Relaxed point defects in TaON (C2/m)

Each is one defect in a periodic cell, named by the atoms that it adds and removes. Nearby atoms may have rearranged, and its site needn't be the most stable one. Unless it was free, the lattice is the bulk crystal's, which may come from another functional.

One interstitial P atom (N24O24PTa24, charge -3), loosely relaxed in r2SCAN:
73
Lattice="4.4983 -5.7859 6.3982 4.4983 5.7859 6.3982 -8.564 -5.7859 6.416" pbc="T T T"
Ta 0.88 -0.014 1.289
O 0.864 -0.018 3.201
O -3.443 -2.024 4.939
O 3.201 -0.008 5.019
Ta -2.951 -3.898 5.052
O 3.138 -3.865 5.074
Ta 0.845 -0.007 5.142
O 3.148 3.842 5.052
Ta 0.847 -3.885 5.159
N -5.107 -3.893 5.443
N 1.415 -1.947 5.426
N -1.019 0.019 5.396
N 1.436 1.93 5.435
N -1.041 -3.871 5.521
N 3.511 -1.949 7.214
N 3.523 1.944 7.23
N 3.488 -5.811 7.299
N -3.014 -3.868 7.271
N 1.078 -3.904 7.346
N 1.15 -0.006 7.346
N -5.495 -5.795 7.356
Ta -1.068 -0.001 7.546
Ta -4.924 -3.887 7.611
Ta 1.65 1.916 7.639
Ta -1.076 -3.865 7.694
O -0.461 -1.982 7.687
Ta 5.388 -1.957 7.72
Ta 1.641 -1.935 7.681
Ta 5.404 1.937 7.713
O -0.677 -5.792 7.766
P -3.042 -1.226 7.778
Ta 1.626 -5.806 7.852
O -4.927 -7.752 9.537
O -4.914 -3.846 9.531
O 1.756 1.851 9.54
O -1.282 -7.762 9.606
O -1.226 -3.811 9.608
O 1.746 -1.969 9.578
O 5.261 -1.951 9.629
O -1.053 0.01 9.62
O 5.281 1.925 9.622
O 1.623 -5.808 9.676
Ta -1.19 -0.024 11.447
Ta -5 -7.733 11.472
Ta -1.233 -7.742 11.522
Ta -4.982 -3.867 11.457
Ta -1.205 -3.887 11.529
O 1.09 -3.889 11.537
Ta 1.539 -2.01 11.499
O 1.136 -0.04 11.476
Ta 8.048 -0.013 11.455
Ta 5.334 -1.914 11.561
N -0.725 -5.814 11.817
N -0.602 -1.939 11.838
N 5.897 -0.016 11.816
N -3.109 -7.755 11.853
Ta 1.51 -5.91 11.895
N -3.088 -3.851 11.867
N 3.453 -1.946 11.925
N -3.092 -0.014 11.857
N -1.145 -7.782 13.698
N -1.068 -3.821 13.712
N 1.476 -1.917 13.686
N 5.553 -1.923 13.756
Ta -0.515 -5.782 14.023
N 1.442 -5.193 14.014
Ta -0.411 -1.923 14.027
O -2.785 -9.67 14.123
O -2.776 -5.794 14.11
O 3.91 -3.832 14.104
Ta 3.389 -1.956 14.102
O -2.761 -1.932 14.114
O -0.617 -5.763 15.995

One interstitial P atom (N24O24PTa24, charge -1), loosely relaxed in r2SCAN:
73
Lattice="4.4983 -5.7859 6.3982 4.4983 5.7859 6.3982 -8.564 -5.7859 6.416" pbc="T T T"
Ta 0.918 -0.009 1.314
O 0.798 0.029 3.225
O -3.445 -1.825 4.764
O 3.159 -3.847 5.03
O 3.176 3.874 5.032
Ta 0.848 -3.838 5.148
Ta 0.847 0.021 5.146
O 3.161 0.011 5.057
Ta 3.563 1.944 5.097
Ta -2.948 -3.757 5.255
N 1.417 -1.908 5.434
N 1.432 1.947 5.446
N -5.117 -3.818 5.492
N -1.019 -3.845 5.548
N -1.032 0.005 5.527
N 3.535 -5.786 7.225
N 3.522 -1.939 7.218
N -5.539 -5.817 7.332
N -3.02 -4.435 7.342
N 1.071 -3.851 7.335
N 1.092 0.035 7.348
N 3.51 1.948 7.276
P -3.004 -2.585 7.511
Ta 1.663 -5.789 7.638
Ta -4.993 -3.872 7.693
Ta -1.031 -3.883 7.749
Ta 1.654 -1.907 7.68
Ta 5.401 -1.903 7.722
Ta -1.063 0.007 7.704
Ta 5.397 1.942 7.72
O -0.584 -5.827 7.793
O -0.463 -1.868 7.787
Ta 1.648 1.947 7.771
O -4.901 -7.703 9.547
O 1.807 -5.624 9.525
O -1.332 -7.738 9.617
O -4.992 -3.885 9.588
O 1.788 -1.948 9.569
O 5.276 -1.928 9.634
O -1.255 0.025 9.619
O 1.699 1.932 9.629
O 5.29 1.947 9.631
O -1.127 -3.865 9.657
Ta 1.56 -5.748 11.422
O 1.096 0.015 11.403
Ta -4.981 -7.699 11.48
Ta -1.219 -7.678 11.525
O 1.121 -3.822 11.479
Ta 1.559 -1.866 11.482
Ta -1.181 0.028 11.531
Ta -1.2 -3.83 11.558
Ta 5.339 -1.926 11.551
N -0.604 -5.758 11.842
N -0.606 -1.907 11.842
N 5.934 0.005 11.836
N -3.092 -7.677 11.877
N -3.082 -3.838 11.909
N 3.466 -1.898 11.936
N -3.066 0.026 11.885
N -1.113 -7.652 13.719
N 1.493 -5.822 13.652
N -0.998 -3.847 13.747
N 1.485 -1.923 13.67
N 5.57 -1.926 13.764
Ta -0.41 -5.773 14.031
Ta -0.39 -1.917 14.046
O -2.703 -9.635 14.131
O -2.751 -1.923 14.145
Ta 3.388 -1.921 14.118
O -2.769 -5.761 14.156
O 3.851 -3.852 14.152
O -0.382 -5.77 15.938
Ta -0.463 -5.769 17.865

One interstitial P atom (N24O24PTa24, charge +1), loosely relaxed in r2SCAN:
73
Lattice="4.4983 -5.7859 6.3982 4.4983 5.7859 6.3982 -8.564 -5.7859 6.416" pbc="T T T"
Ta 0.939 -0.008 1.337
O 0.774 -0.002 3.239
Ta -2.924 -3.809 5.016
O -3.371 -1.905 4.988
O 3.174 3.853 5.023
Ta 0.827 -3.868 5.127
O 3.101 -3.862 5.111
Ta 3.563 -1.939 5.073
Ta 0.815 -0.027 5.15
O 3.131 -0.012 5.07
N 1.376 -1.949 5.443
N -5.021 -3.835 5.515
N 1.424 1.924 5.464
N -1.06 -3.918 5.591
N -1.057 -0.013 5.561
N 3.487 -1.941 7.235
N 3.54 -5.811 7.276
N 3.52 1.923 7.271
N -5.463 -5.759 7.378
N 1.045 -3.911 7.388
N 1.063 -0.01 7.367
N -2.985 -3.251 7.464
Ta 1.678 -5.841 7.631
Ta 1.65 1.911 7.614
Ta -0.989 -3.945 7.744
Ta -4.946 -3.798 7.682
O -0.477 -1.981 7.679
Ta 1.63 -1.942 7.706
Ta 5.351 -1.941 7.714
Ta 5.423 1.933 7.712
O -0.795 -5.828 7.762
Ta -1.057 -0.111 7.79
P -3.061 -1.714 8.386
O -1.23 -7.762 9.638
O -4.928 -7.736 9.57
O 1.695 -5.761 9.554
O -4.905 -3.92 9.578
O 1.685 -1.921 9.604
O 5.253 -1.93 9.633
O 1.71 1.915 9.559
O 5.252 1.907 9.632
O -1.164 -3.849 9.655
O -1.015 0.103 9.695
Ta 1.563 -5.776 11.435
Ta -1.223 -7.714 11.531
Ta -4.978 -3.872 11.497
O 1.14 -3.865 11.532
Ta 1.556 -1.909 11.525
Ta 5.321 -1.938 11.533
Ta -1.19 -3.866 11.576
Ta -1.164 0.014 11.594
O 1.187 0.037 11.604
N -3.105 -7.739 11.875
N -0.603 -5.805 11.868
N -3.074 -3.865 11.918
N -0.603 -1.917 11.867
N 3.457 -1.942 11.936
N -3.055 0.025 11.901
N 5.923 -0.021 11.877
N -1.151 -7.739 13.711
N 1.458 -6.012 13.731
N 1.468 -1.975 13.703
N -0.997 -3.873 13.753
N 5.524 -1.95 13.774
Ta -0.509 -5.877 14.11
O -2.738 -5.796 14.138
O 3.763 -3.914 14.125
Ta 3.371 -2.029 14.125
O -2.719 -1.93 14.146
Ta -0.403 -1.95 14.073
O -2.714 -9.648 14.167
O -0.524 -5.648 15.998
Ta -0.472 -5.786 17.903

One interstitial P atom (N24O24PTa24, charge +3), loosely relaxed in r2SCAN:
73
Lattice="4.4983 -5.7859 6.3982 4.4983 5.7859 6.3982 -8.564 -5.7859 6.416" pbc="T T T"
P -0.442 -1.306 2.472
O 0.522 -0.163 3.204
O 3.133 0.003 5.013
O 3.212 -3.866 5.148
Ta -2.893 -3.815 5.098
Ta 0.876 -3.848 5.146
O -3.356 -1.905 5.07
O 3.211 3.859 5.061
Ta 0.868 0.021 5.24
N 1.451 -1.93 5.44
N 1.44 1.943 5.406
N -1 -3.859 5.535
N -5.08 -3.839 5.501
N -1.036 0.014 5.534
N -2.969 -3.829 7.288
N 3.523 -1.875 7.294
N 1.051 0.008 7.31
N 3.504 1.869 7.279
N -5.488 -5.796 7.417
N 1.077 -3.841 7.368
Ta -7.435 -5.567 7.493
N 3.557 -6.046 7.566
Ta 1.573 -5.768 7.678
Ta -4.816 -3.778 7.674
Ta -1.078 -3.827 7.745
Ta 1.652 -1.922 7.671
Ta 5.398 -1.844 7.741
Ta -1.122 0.01 7.681
Ta 1.635 1.932 7.691
Ta 5.395 1.875 7.706
O -0.616 -5.769 7.784
O -0.666 -1.907 7.757
O 5.433 3.931 7.967
O -4.856 -7.718 9.585
O 1.692 -5.769 9.582
O -4.819 -3.867 9.574
O 1.685 -1.874 9.569
O -1.253 0.007 9.626
O 1.674 1.907 9.577
O 5.369 1.875 9.645
O -1.218 -7.697 9.664
O -1.235 -3.827 9.655
O 5.341 -1.826 9.652
Ta -4.952 -7.713 11.491
Ta 1.556 -5.752 11.493
Ta -4.961 -3.861 11.477
Ta -1.193 -3.797 11.546
O 1.133 -3.821 11.453
Ta 1.602 -1.911 11.474
Ta -1.09 0.029 11.468
O 1.089 0.027 11.484
Ta -1.187 -7.698 11.566
Ta 5.356 -1.915 11.554
N -0.608 -5.744 11.884
N -0.581 -1.887 11.889
N 3.487 -1.873 11.933
N 6.042 0.008 11.91
N -3.056 -7.701 11.964
N -3.065 -3.788 11.973
N -3.049 0.111 11.951
N 1.483 -5.734 13.689
N 1.542 -1.952 13.687
N -0.946 -7.68 13.785
N -1.013 -3.776 13.792
N 5.547 -1.934 13.758
Ta -0.387 -5.737 14.003
O -2.689 -5.759 14.129
Ta -0.278 -1.937 14.08
O 3.839 -3.858 14.164
Ta 3.438 -1.931 14.161
O -2.725 -9.553 14.253
O -0.356 -5.753 15.959
Ta -0.478 -5.8 17.788

One interstitial P atom (N24O24PTa24, charge -2, atomic moments summing to 0.7 μB), loosely relaxed in r2SCAN:
73
Lattice="4.4983 -5.7859 6.3982 4.4983 5.7859 6.3982 -8.564 -5.7859 6.416" pbc="T T T"
Ta 0.916 -0.009 1.308
O 0.798 0.017 3.222
O -3.443 -1.829 4.842
O 3.181 -3.848 5.026
O 3.163 3.873 5.042
Ta 0.862 -3.844 5.133
Ta 0.853 0.026 5.148
O 3.151 0.012 5.067
Ta 3.565 1.944 5.091
Ta -2.959 -3.74 5.367
N 1.421 -1.909 5.43
N 1.417 1.946 5.437
N -1.008 -3.874 5.48
N -5.17 -3.822 5.459
N -1.031 0.008 5.522
N 3.535 -5.795 7.227
N 3.524 -1.924 7.217
N -5.546 -5.818 7.323
N 1.122 -3.85 7.34
N 1.092 0.041 7.348
N 3.507 1.953 7.292
N -3.031 -4.448 7.456
Ta 1.66 -5.78 7.639
P -3.016 -2.604 7.625
Ta -5.004 -3.868 7.673
Ta -1.038 -3.868 7.659
O -0.455 -1.872 7.743
Ta 1.654 -1.916 7.681
Ta 5.402 -1.901 7.718
Ta -1.06 0.009 7.697
Ta 5.397 1.943 7.689
O -0.577 -5.818 7.751
Ta 1.639 1.947 7.815
O -4.905 -7.692 9.544
O 1.787 -5.66 9.534
O -1.303 -7.705 9.61
O -5.043 -3.882 9.593
O -1.078 -3.87 9.632
O 1.77 -1.918 9.575
O 5.277 -1.92 9.63
O -1.239 -0.004 9.612
O 5.337 1.948 9.61
O 1.662 1.942 9.66
Ta 1.559 -5.746 11.438
Ta -4.982 -7.695 11.481
Ta -1.218 -7.683 11.52
Ta -1.181 -3.831 11.5
O 1.132 -3.819 11.483
Ta 1.556 -1.856 11.493
Ta -1.182 0.033 11.528
O 1.093 0.026 11.468
Ta 5.346 -1.934 11.554
N -0.6 -5.754 11.841
N -0.599 -1.912 11.838
N 5.94 0.002 11.834
N -3.096 -7.676 11.867
N -3.079 -3.842 11.879
N 3.466 -1.902 11.929
N -3.07 0.009 11.88
N -1.122 -7.651 13.708
N 1.496 -5.813 13.66
N -0.982 -3.847 13.746
N 1.486 -1.926 13.677
N 5.569 -1.931 13.762
Ta -0.412 -5.766 14.023
Ta -0.397 -1.926 14.04
O -2.727 -9.635 14.123
O -2.762 -5.758 14.141
O -2.74 -1.925 14.129
Ta 3.394 -1.911 14.106
O 3.842 -3.85 14.154
O -0.389 -5.782 15.935
Ta -0.465 -5.772 17.864

One interstitial P atom (N24O24PTa24, atomic moments summing to 0.6 μB), loosely relaxed in r2SCAN:
73
Lattice="4.4983 -5.7859 6.3982 4.4983 5.7859 6.3982 -8.564 -5.7859 6.416" pbc="T T T"
Ta 0.908 -0.018 1.319
O 0.784 0.016 3.23
Ta -2.947 -3.853 5.047
O 3.138 -3.861 5.046
O 3.165 3.852 5.015
Ta 0.844 -0.013 5.144
O 3.145 -0.019 5.129
Ta 3.566 1.918 5.092
Ta 0.811 -3.85 5.157
O -3.349 -1.925 5.161
N 1.404 -1.933 5.437
N -5.082 -3.847 5.488
N -1.028 -0.027 5.536
N 1.412 1.939 5.474
N -1.069 -3.841 5.591
N 3.507 -1.936 7.234
N -5.515 -5.802 7.342
N 3.513 -5.791 7.259
N 3.518 1.953 7.267
N 1.067 -3.853 7.362
N 1.077 0.033 7.353
N -3.049 -3.877 7.464
Ta 1.642 1.951 7.631
O -0.681 -5.777 7.729
Ta 1.643 -5.783 7.659
Ta -5.045 -3.805 7.729
O -0.5 -1.879 7.7
Ta 1.64 -1.903 7.686
Ta 5.382 -1.905 7.712
Ta -1.092 0.047 7.734
Ta 5.409 1.928 7.734
Ta -1.043 -3.796 7.783
P -3.095 -2.477 8.591
O -4.921 -7.701 9.563
O -1.181 -7.713 9.648
O 1.692 -5.803 9.571
O -5.206 -4.053 9.614
O 1.719 -1.878 9.584
O 5.266 -1.947 9.628
O -1.184 -0.015 9.647
O 5.242 1.931 9.64
O 1.701 1.968 9.58
O -0.954 -3.998 9.692
Ta -4.986 -7.719 11.491
Ta 1.577 -5.774 11.487
O 1.18 -3.844 11.473
Ta 1.564 -1.931 11.502
Ta 5.327 -1.924 11.536
O 1.145 0.02 11.52
Ta -1.208 -7.707 11.559
Ta -1.186 -3.865 11.576
Ta -1.198 0.004 11.575
N 5.918 0.003 11.844
N -3.087 -7.716 11.872
N -0.58 -5.793 11.882
N -3.077 -3.873 11.87
N -0.597 -1.932 11.853
N 3.46 -1.93 11.934
N -3.079 -0.005 11.901
N -1.099 -7.675 13.73
N 1.505 -5.627 13.676
N 1.482 -1.91 13.704
N 5.542 -1.913 13.748
N -1.011 -3.862 13.756
O -2.741 -9.641 14.104
Ta -0.371 -5.773 14.052
O -2.743 -1.933 14.145
Ta -0.396 -1.913 14.064
Ta 3.39 -1.885 14.132
O -2.773 -5.775 14.155
O 3.846 -3.84 14.16
O -0.403 -5.765 15.961
Ta -0.488 -5.781 17.881

One interstitial P atom (N24O24PTa24, charge +2, atomic moments summing to 0.7 μB), loosely relaxed in r2SCAN:
73
Lattice="4.4983 -5.7859 6.3982 4.4983 5.7859 6.3982 -8.564 -5.7859 6.416" pbc="T T T"
Ta 0.923 -0.018 1.317
O 0.762 0.007 3.232
Ta -2.933 -3.834 5.027
O -3.386 -1.929 4.96
O 3.17 3.856 5.016
Ta 0.827 -3.86 5.116
O 3.108 -3.856 5.08
Ta 0.825 -0.004 5.124
O 3.114 -0.007 5.081
N -5.052 -3.848 5.498
N 1.378 -1.933 5.461
N 1.428 1.933 5.471
N -1.058 -3.91 5.59
N -1.057 0.049 5.583
N 3.529 -5.797 7.271
N 3.491 -1.935 7.262
N 3.524 1.934 7.27
N -5.481 -5.782 7.366
N 1.041 -3.881 7.381
N -3.012 -3.347 7.422
N 1.048 0.012 7.373
Ta 1.673 -5.818 7.629
Ta 1.663 1.951 7.625
Ta -0.981 -3.899 7.733
Ta -5.002 -3.841 7.681
Ta 1.63 -1.932 7.687
Ta 5.366 -1.931 7.715
Ta -0.989 0.013 7.742
Ta 5.415 1.941 7.707
O -0.771 -5.797 7.757
O -0.565 -1.932 7.751
P -3.082 -1.917 8.409
O -4.902 -7.716 9.578
O -1.252 -7.726 9.647
O 1.703 -5.758 9.561
O -4.894 -3.948 9.575
O 1.668 -1.933 9.594
O 5.267 -1.932 9.632
O 1.706 1.895 9.561
O 5.253 1.913 9.629
O -1.175 -3.893 9.653
O -1.161 0.052 9.658
Ta 1.565 -5.806 11.43
Ta -4.991 -7.718 11.494
Ta -1.209 -7.716 11.539
Ta -4.971 -3.866 11.491
Ta 1.56 -1.928 11.506
Ta 5.322 -1.929 11.53
Ta -1.183 -3.859 11.556
O 1.145 -3.882 11.561
Ta -1.182 -0.002 11.564
O 1.154 0.021 11.57
N -3.094 -7.719 11.914
N -0.564 -5.799 11.89
N -3.067 -3.874 11.93
N -0.603 -1.929 11.857
N 3.457 -1.929 11.942
N -3.064 0.015 11.927
N 5.927 -0.008 11.87
N -1.094 -7.718 13.744
N 1.469 -1.947 13.703
N 1.484 -6.266 13.803
N -0.985 -3.867 13.762
N 5.533 -1.93 13.778
Ta -0.506 -5.809 14.081
O 3.761 -3.862 14.149
Ta -0.398 -1.937 14.082
Ta 3.361 -1.944 14.132
O -2.694 -9.647 14.158
O -2.701 -5.787 14.156
O -2.723 -1.932 14.158
O -0.4 -5.692 15.974
Ta -0.47 -5.784 17.888

One interstitial Ni atom (N24NiO24Ta24, charge +2, atomic moments summing to 1.8 μB), loosely relaxed in r2SCAN:
73
Lattice="4.4983 -5.7859 6.3982 4.4983 5.7859 6.3982 -8.564 -5.7859 6.416" pbc="T T T"
Ta 0.905 -0.003 1.316
O 0.784 0.028 3.231
Ta -2.941 -3.873 5
O -3.364 -1.917 5.049
O 3.158 3.869 5.042
Ta 0.813 -3.839 5.128
O 3.153 -3.836 5.068
Ta 0.813 0.005 5.128
O 3.153 0.002 5.069
N -1.062 -3.859 5.54
N -5.073 -3.847 5.466
N 1.443 -1.917 5.458
N -1.062 0.026 5.54
N 1.419 1.93 5.457
N 3.512 -5.757 7.27
N 3.53 -1.918 7.309
N 3.512 1.922 7.27
N -5.512 -5.806 7.351
N -3.029 -3.803 7.37
N 1.018 -3.825 7.362
N 1.018 -0.01 7.362
Ni -3.066 -1.917 7.545
Ta 1.643 -5.782 7.604
Ta 1.671 -1.917 7.637
Ta 1.643 1.947 7.604
O -0.692 -5.797 7.745
Ta -4.971 -3.902 7.691
O -0.901 -1.917 7.743
Ta 5.401 -1.917 7.707
Ta 5.403 1.955 7.715
Ta -1.051 -3.905 7.754
Ta -1.051 0.071 7.754
O 1.677 -5.755 9.536
O 1.61 -1.917 9.549
O 1.677 1.921 9.537
O -4.831 -7.702 9.57
O -1.229 -7.704 9.635
O -4.882 -3.895 9.579
O 5.335 -1.918 9.625
O 5.282 1.923 9.629
O -1.194 -3.877 9.651
O -1.195 0.043 9.651
Ta 1.558 -5.747 11.399
Ta -4.955 -7.703 11.462
Ta -1.177 -7.703 11.519
Ta -4.973 -3.853 11.497
O 1.14 -3.845 11.489
Ta 1.561 -1.917 11.462
Ta 5.335 -1.917 11.524
O 1.141 0.011 11.489
Ta -1.199 -3.845 11.561
Ta -1.199 0.011 11.561
N -0.597 -1.917 11.848
N -0.575 -5.774 11.865
N -3.076 -3.846 11.926
N 3.462 -1.917 11.911
N -3.076 0.013 11.926
N 5.917 0.022 11.855
N -3.048 -7.703 11.965
N -1.013 -3.814 13.75
N 1.485 -1.918 13.678
N 5.554 -1.917 13.744
N -0.857 -7.703 13.786
N 1.469 -5.816 13.766
O -2.682 -9.625 14.142
O -2.682 -5.782 14.141
Ta -0.472 -5.718 14.09
O 3.806 -3.823 14.143
Ta -0.378 -1.917 14.053
Ta 3.376 -1.917 14.106
O -2.763 -1.917 14.168
O -0.383 -5.725 15.977
Ta -0.475 -5.767 17.895

One interstitial Ni atom (N24NiO24Ta24, charge +4, atomic moments summing to 1.7 μB), loosely relaxed in r2SCAN:
73
Lattice="4.4983 -5.7859 6.3982 4.4983 5.7859 6.3982 -8.564 -5.7859 6.416" pbc="T T T"
Ta 0.892 -0.02 1.306
O 0.786 0.044 3.223
Ta -2.919 -3.923 4.969
O 3.157 3.858 5.046
Ta 0.825 -3.847 5.102
O 3.145 -3.842 5.072
Ta 0.825 -0.01 5.102
O 3.144 -0.014 5.072
O -3.283 -1.928 5.279
N -5.067 -3.866 5.453
N -1.056 -3.908 5.523
N 1.457 -1.928 5.459
N -1.056 0.052 5.523
N 1.414 1.913 5.465
N -5.523 -5.826 7.347
N 3.494 -5.741 7.279
N -3.072 -3.816 7.325
Ni -3.15 -1.928 7.308
N 3.533 -1.928 7.31
N 3.494 1.885 7.279
N 0.968 -3.809 7.386
N 0.968 -0.047 7.385
Ta 1.624 -5.793 7.587
O -1.225 -1.928 7.634
Ta 1.683 -1.928 7.639
Ta 1.623 1.937 7.587
O -0.742 -5.804 7.747
Ta -5.011 -3.945 7.734
Ta 5.36 -1.928 7.719
Ta 5.39 1.95 7.704
Ta -1.074 -3.929 7.752
Ta -1.074 0.073 7.752
O 1.633 -5.87 9.525
O 1.577 -1.927 9.537
O 1.632 2.015 9.525
O -4.807 -7.713 9.564
O -1.157 -7.715 9.639
O -4.836 -3.921 9.593
O -1.222 -3.834 9.637
O 5.351 -1.929 9.627
O -1.222 -0.023 9.637
O 5.284 1.886 9.621
Ta -4.946 -7.714 11.441
Ta 1.58 -5.719 11.368
Ta -1.17 -7.714 11.511
Ta -4.98 -3.866 11.511
O 1.134 -3.851 11.456
Ta -1.209 -3.848 11.549
Ta 1.562 -1.928 11.456
Ta 5.335 -1.928 11.523
Ta -1.209 -0.008 11.549
O 1.135 -0.005 11.457
N -0.568 -5.776 11.851
N -3.081 -3.869 11.942
N -0.595 -1.928 11.855
N 3.459 -1.928 11.907
N -3.081 0.014 11.942
N 5.912 0.017 11.864
N -3.023 -7.714 11.99
N 1.426 -5.825 13.723
N -1.024 -3.816 13.745
N 1.482 -1.929 13.667
N 5.543 -1.928 13.73
N -0.671 -7.714 13.769
Ta -0.379 -1.928 14.045
O -2.646 -9.612 14.139
O -2.646 -5.816 14.139
Ta -0.512 -5.696 14.132
O 3.757 -3.838 14.145
Ta 3.368 -1.928 14.095
O -2.804 -1.928 14.176
O -0.337 -5.721 15.991
Ta -0.482 -5.777 17.909

One interstitial Ni atom (N24NiO24Ta24, charge +1, atomic moments summing to 1 μB), loosely relaxed in r2SCAN:
73
Lattice="4.4983 -5.7859 6.3982 4.4983 5.7859 6.3982 -8.564 -5.7859 6.416" pbc="T T T"
Ta 0.903 -0.008 1.318
O 0.795 0.013 3.231
Ta -2.959 -3.878 5.04
O -3.382 -1.928 4.972
Ta 0.811 -3.855 5.137
O 3.157 -3.848 5.069
Ta 0.811 -0.001 5.137
O 3.157 -0.008 5.069
O 3.151 3.858 5.054
N -5.099 -3.856 5.451
N -1.061 -3.854 5.521
N 1.443 -1.928 5.454
N -1.061 -0.001 5.521
N 1.411 1.921 5.457
N -5.514 -5.81 7.347
N 3.505 -5.767 7.275
N -3.038 -3.903 7.312
N 3.528 -1.929 7.313
N 3.505 1.91 7.275
N 1.011 -3.834 7.357
Ni -3.055 -1.929 7.423
N 1.011 -0.022 7.357
Ta 1.631 -5.783 7.634
Ta 1.665 -1.928 7.631
Ta 1.631 1.927 7.634
O -0.691 -5.804 7.743
Ta -4.946 -3.892 7.691
Ta -1.098 -3.898 7.741
O -0.911 -1.928 7.723
Ta 5.403 -1.928 7.709
Ta -1.098 0.042 7.741
Ta 5.402 1.938 7.717
O 1.672 -5.728 9.545
O 1.609 -1.927 9.544
O 1.671 1.874 9.545
O -4.842 -7.714 9.563
O -1.269 -7.715 9.628
O -4.903 -3.895 9.583
O -1.209 -3.87 9.645
O 5.335 -1.929 9.629
O -1.21 0.014 9.644
O 5.293 1.916 9.63
Ta 1.54 -5.763 11.438
Ta -4.968 -7.714 11.454
Ta -1.2 -7.714 11.518
Ta -4.985 -3.862 11.5
O 1.126 -3.851 11.469
Ta 1.55 -1.928 11.456
Ta 5.33 -1.928 11.534
O 1.126 -0.004 11.47
Ta -1.21 -3.858 11.554
Ta -1.209 0.002 11.554
N -0.601 -5.786 11.849
N -0.606 -1.928 11.846
N -3.085 -3.855 11.923
N 3.454 -1.928 11.906
N -3.085 0.001 11.923
N 5.91 0.009 11.855
N -3.067 -7.714 11.958
N 1.461 -5.739 13.71
N -1.016 -3.832 13.745
N 1.477 -1.929 13.67
N -0.865 -7.714 13.76
N 5.547 -1.928 13.751
Ta -0.39 -1.928 14.038
O -2.691 -9.634 14.141
O -2.692 -5.794 14.141
Ta -0.448 -5.75 14.089
O 3.807 -3.838 14.142
Ta 3.371 -1.928 14.103
O -2.766 -1.928 14.161
O -0.404 -5.748 15.982
Ta -0.486 -5.78 17.898

One interstitial Ni atom (N24NiO24Ta24, charge +3, atomic moments summing to 0.9 μB), loosely relaxed in r2SCAN:
73
Lattice="4.4983 -5.7859 6.3982 4.4983 5.7859 6.3982 -8.564 -5.7859 6.416" pbc="T T T"
Ta 0.897 -0.016 1.308
O 0.784 0.037 3.222
Ta -2.948 -3.886 4.971
O -3.359 -1.928 5.003
O 3.15 3.858 5.046
Ta 0.803 -3.843 5.113
O 3.153 -3.839 5.078
Ta 0.803 -0.013 5.113
O 3.153 -0.017 5.078
N -5.072 -3.861 5.46
N -1.073 -3.871 5.53
N 1.46 -1.928 5.452
N -1.072 0.016 5.53
N 1.407 1.91 5.462
N -5.524 -5.828 7.347
N 3.5 -5.746 7.272
N 3.538 -1.928 7.316
N 3.5 1.888 7.273
N -3.057 -3.787 7.354
N 0.974 -3.801 7.37
N 0.974 -0.056 7.37
Ni -3.137 -1.928 7.51
Ta 1.629 -5.787 7.589
Ta 1.688 -1.928 7.636
Ta 1.628 1.93 7.589
O -0.731 -5.807 7.735
Ta -4.995 -3.938 7.716
O -1.209 -1.928 7.697
Ta 5.366 -1.928 7.71
Ta 5.396 1.946 7.706
Ta -1.066 -3.927 7.751
Ta -1.066 0.071 7.751
O 1.659 -5.733 9.514
O 1.571 -1.927 9.537
O 1.658 1.877 9.514
O -4.801 -7.713 9.566
O -1.234 -7.715 9.62
O -4.874 -3.933 9.589
O -1.194 -3.867 9.643
O 5.357 -1.929 9.626
O -1.194 0.01 9.642
O 5.282 1.893 9.62
Ta -4.934 -7.714 11.446
Ta 1.551 -5.756 11.37
Ta -1.155 -7.714 11.488
Ta -4.977 -3.869 11.508
O 1.137 -3.855 11.495
Ta 1.552 -1.928 11.457
Ta 5.335 -1.928 11.522
O 1.137 -0.001 11.496
Ta -1.201 -3.857 11.553
Ta -1.201 0.001 11.553
N -0.598 -1.928 11.847
N -0.574 -5.781 11.858
N -3.08 -3.861 11.931
N 3.459 -1.928 11.903
N -3.08 0.006 11.931
N 5.905 0.021 11.86
N -3.017 -7.714 11.996
N -1.025 -3.814 13.745
N 1.478 -1.929 13.668
N 5.558 -1.928 13.748
N -0.653 -7.714 13.788
N 1.441 -5.855 13.751
Ta -0.381 -1.928 14.045
O -2.649 -9.613 14.133
O -2.649 -5.815 14.133
Ta -0.496 -5.705 14.113
O 3.768 -3.835 14.133
Ta 3.363 -1.928 14.082
O -2.798 -1.928 14.175
O -0.375 -5.709 15.986
Ta -0.478 -5.773 17.905
